Relaxed surfaces of CsScMgS3 (Cmcm)

Miller indices refer to the conventional cell with roughly a = 3.9 Å, b = 15.5 Å, c = 10.2 Å. A slab's termination, or an adsorbate's site, needn't be the most stable one. Unless it was free, the lattice is the bulk crystal's, which may come from another functional.

A (010) slab (4 Cs, 4 Mg, 12 S and 4 Sc atoms), relaxed in r2SCAN+rVV10:
24
Lattice="3.9252 0 0 0 10.2913 0 0 0 31.3118" pbc="T T F"
Cs 0 2.573 8.534
S 0 5.479 10.145
S 0 9.958 10.145
Mg 0 7.718 10.918
S 1.963 2.573 11.172
Sc 1.963 5.166 11.862
Sc 1.963 10.271 11.862
S 1.963 7.718 12.409
Mg 0 2.573 12.571
S 0 0.437 13.58
S 0 4.709 13.58
Cs 0 7.718 15.364
Cs 1.963 2.573 15.948
S 1.963 5.582 17.732
S 1.963 9.854 17.732
Mg 1.963 7.718 18.741
S 0 2.573 18.902
Sc 0 0.021 19.45
Sc 0 5.125 19.45
S 0 7.718 20.139
Mg 1.963 2.573 20.393
S 1.963 0.333 21.167
S 1.963 4.813 21.167
Cs 1.963 7.718 22.778

A (130) slab (8 Cs, 8 Mg, 24 S and 8 Sc atoms), relaxed in r2SCAN+rVV10:
48
Lattice="9.6598 0 0 0 10.2913 0 0 0 28.071" pbc="T T F"
Mg 6.581 7.718 8.397
Cs 0.876 7.718 8.681
S 7.34 5.592 8.886
S 4.289 7.718 8.922
S 7.34 9.845 8.886
Cs 8.983 2.573 9.578
Sc 5.04 0.047 9.716
S 5.435 2.573 9.66
Sc 5.04 5.099 9.716
S 2.439 0.37 9.913
S 2.439 4.776 9.913
Mg 3.157 2.573 10.423
Mg 4.145 7.718 11.326
Cs 8.075 7.718 11.901
S 5.054 5.647 12.133
S 1.871 7.718 12.051
S 5.054 9.79 12.133
Sc 2.45 0.014 12.495
Sc 2.45 5.132 12.495
S 3.067 2.573 12.87
S 9.607 0.447 12.977
Cs 6.61 2.573 13.001
S 9.607 4.698 12.977
Mg 0.779 2.573 13.614
Mg 1.793 7.718 14.457
S 2.625 5.593 15.094
Cs 5.622 7.718 15.07
S 2.625 9.844 15.094
S 9.164 7.718 15.201
Sc 0.122 5.16 15.576
Sc 0.122 10.277 15.576
S 7.177 0.501 15.938
S 7.177 4.645 15.938
S 0.701 2.573 16.02
Cs 4.157 2.573 16.17
Mg 8.087 2.573 16.745
Mg 9.075 7.718 17.648
S 0.133 5.515 18.158
S 0.133 9.922 18.158
Sc 7.192 5.192 18.355
S 6.797 7.718 18.411
Sc 7.192 10.245 18.355
Cs 3.249 7.718 18.493
S 7.943 2.573 19.149
S 4.891 0.446 19.185
S 4.891 4.7 19.185
Cs 1.696 2.573 19.39
Mg 5.651 2.573 19.674

A (110) slab (6 Cs, 6 Mg, 18 S and 6 Sc atoms), relaxed in r2SCAN+rVV10:
36
Lattice="7.9055 0 0 0 10.2913 0 0 0 27.4791" pbc="T T F"
Mg 0.313 7.718 8.319
S 1.059 5.533 8.501
S 1.059 9.904 8.501
Cs 2.818 2.573 8.555
S 6.298 7.718 9.74
S 7.551 2.573 9.964
Sc 7.217 0.032 10.172
Sc 7.217 5.114 10.172
Cs 3.051 7.718 10.788
S 4.894 0.406 11.375
S 4.894 4.739 11.375
Mg 5.828 2.573 11.617
Mg 7.058 7.718 12.018
S 0.279 5.636 12.409
S 0.279 9.801 12.409
Cs 2.059 2.573 12.631
S 5.243 7.718 13.584
Sc 5.957 0 13.74
Sc 5.957 5.146 13.74
S 6.67 2.573 13.895
Cs 1.949 7.718 14.848
S 3.728 0.491 15.07
S 3.728 4.655 15.07
Mg 4.855 2.573 15.461
Mg 6.085 7.718 15.862
S 7.019 5.552 16.104
S 7.019 9.885 16.104
Cs 0.957 2.573 16.691
Sc 4.696 5.177 17.307
Sc 4.696 10.26 17.307
S 4.362 7.718 17.515
S 5.615 2.573 17.739
Cs 1.189 7.718 18.924
S 2.948 0.387 18.978
S 2.948 4.759 18.978
Mg 3.694 2.573 19.16

A (001) slab (8 Cs, 8 Mg, 24 S and 8 Sc atoms), relaxed in r2SCAN+rVV10:
48
Lattice="3.9252 0 0 0 15.316 0 0 0 36.9626" pbc="T T F"
S 1.963 8.495 8.062
Mg 0 7.247 8.224
Cs 0 11.432 8.586
S 1.963 13.724 10.125
S 0 6.074 10.241
Sc 1.963 7.7 10.737
Sc 0 15.162 10.881
S 1.963 1.601 11.196
S 0 9.412 11.249
Cs 0 3.986 13.153
Mg 1.963 0.597 13.338
S 1.963 6.887 13.296
Mg 0 8.262 13.326
Cs 1.963 11.657 13.366
S 0 14.496 13.373
S 0 9.321 15.45
S 1.963 1.664 15.457
Sc 1.963 7.62 15.882
Sc 0 15.298 15.946
S 0 5.928 16.33
S 1.963 13.595 16.393
Mg 0 7.004 18.448
S 0 0.731 18.502
Cs 1.963 3.61 18.463
S 1.963 8.389 18.46
Cs 0 11.268 18.5
Mg 1.963 14.662 18.514
S 0 5.937 20.569
S 1.963 13.586 20.632
Sc 1.963 7.64 21.017
Sc 0 15.278 21.08
S 1.963 1.663 21.513
S 0 9.322 21.506
Mg 1.963 0.604 23.636
Cs 0 3.999 23.596
S 1.963 6.838 23.59
Mg 0 8.255 23.624
S 0 14.545 23.666
Cs 1.963 11.644 23.81
S 1.963 1.754 25.714
S 0 9.259 25.767
Sc 1.963 7.504 26.081
Sc 0 0.042 26.226
S 1.963 13.732 26.722
S 0 6.066 26.838
Cs 1.963 3.774 28.377
Mg 1.963 14.905 28.738
S 0 0.837 28.9

A (010) slab (6 Cs, 6 Mg, 18 S and 6 Sc atoms), relaxed in r2SCAN+rVV10 with the first 14 atoms held:
36
Lattice="3.9252 0 0 0 10.2913 0 0 0 38.9698" pbc="T T F"
Cs 0 7.718 15.464
Cs 1.963 2.573 15.848
S 1.963 5.602 17.79
S 1.963 9.834 17.79
S 0 2.573 18.726
Mg 1.963 7.718 18.865
Sc 0 0 19.485
Sc 0 5.146 19.485
Mg 1.963 2.573 20.105
S 0 7.718 20.244
S 1.963 0.457 21.18
S 1.963 4.689 21.18
Cs 1.963 7.718 23.122
Cs 0 2.573 23.506
Cs 0 2.573 8.537
S 0 5.486 10.159
S 0 9.951 10.159
Mg 0 7.718 10.953
S 1.963 2.573 11.174
Sc 1.963 5.171 11.874
Sc 1.963 10.266 11.874
S 1.963 7.718 12.446
Mg 0 2.573 12.56
S 0 0.438 13.586
S 0 4.707 13.586
S 0 5.584 25.384
S 0 9.853 25.384
Mg 0 7.718 26.41
S 1.963 2.573 26.524
Sc 1.963 0.026 27.096
Sc 1.963 5.12 27.096
S 1.963 7.718 27.796
Mg 0 2.573 28.016
S 0 0.341 28.811
S 0 4.805 28.811
Cs 0 7.718 30.433
